Relaxed structures: P63/mmc Ti3AlC2(0001) on Fm-3m TaN(100)

6 cells of Ti3AlC2(0001) on 5 of TaN(100), with [11-20] along [011]; the film is strained by +1.2% and −2.6% in the plane and +0.5% along its normal. The learned potential PET-MAD placed the film on the substrate, for up to three pairs of terminations. DFT then relaxed up to 6 Å on each side of the interface, with the rest of the substrate held and the rest of the film rigid, and the same atoms of each slab alone.

The strained slab of P63/mmc Ti3AlC2(0001) alone (12 Al, 24 C and 36 Ti atoms), relaxed in r2SCAN+rVV10:
72
Lattice="3.1032 0 0 0 15.5158 0 0 0 30.24" pbc="T T F"
Ti 1.352 0.979 6.973
Ti 2.903 3.565 6.973
Ti 1.352 6.151 6.973
Ti 2.903 8.737 6.973
Ti 1.352 11.322 6.973
Ti 2.903 13.908 6.973
C 2.903 1.828 8.009
C 1.352 4.413 8.009
C 2.903 6.999 8.009
C 1.352 9.585 8.009
C 2.903 12.171 8.009
C 1.352 14.757 8.009
Ti 2.903 0.103 9.337
Ti 1.352 2.689 9.337
Ti 2.903 5.275 9.337
Ti 1.352 7.861 9.337
Ti 2.903 10.447 9.337
Ti 1.352 13.033 9.337
C 1.352 0.965 10.621
C 2.903 3.551 10.621
C 1.352 6.137 10.621
C 2.903 8.723 10.621
C 1.352 11.309 10.621
C 2.903 13.895 10.621
Ti 2.903 1.817 11.702
Ti 1.352 4.403 11.702
Ti 2.903 6.989 11.702
Ti 1.352 9.574 11.702
Ti 2.903 12.161 11.702
Ti 1.352 14.746 11.702
Al 2.903 0.086 13.99
Al 1.351 2.672 13.99
Al 2.903 5.258 13.99
Al 1.351 7.844 13.99
Al 2.903 10.43 13.99
Al 1.351 13.015 13.99
Ti 2.903 1.817 16.279
Ti 1.352 4.403 16.279
Ti 2.903 6.989 16.279
Ti 1.352 9.575 16.279
Ti 2.903 12.161 16.279
Ti 1.352 14.747 16.279
C 1.351 0.963 17.368
C 2.903 3.549 17.368
C 1.351 6.135 17.368
C 2.903 8.721 17.368
C 1.351 11.307 17.368
C 2.903 13.893 17.368
Ti 2.901 0.105 18.662
Ti 1.349 2.691 18.662
Ti 2.901 5.277 18.662
Ti 1.349 7.863 18.662
Ti 2.901 10.449 18.662
Ti 1.349 13.035 18.662
C 2.902 1.828 19.949
C 1.35 4.414 19.949
C 2.902 7 19.949
C 1.35 9.586 19.949
C 2.902 12.172 19.949
C 1.35 14.758 19.949
Ti 1.35 0.975 21.043
Ti 2.902 3.561 21.043
Ti 1.35 6.146 21.043
Ti 2.902 8.732 21.043
Ti 1.35 11.318 21.043
Ti 2.902 13.904 21.043
Al 2.907 0.144 23.287
Al 1.355 2.73 23.287
Al 2.907 5.316 23.287
Al 1.355 7.902 23.287
Al 2.907 10.488 23.287
Al 1.355 13.074 23.287
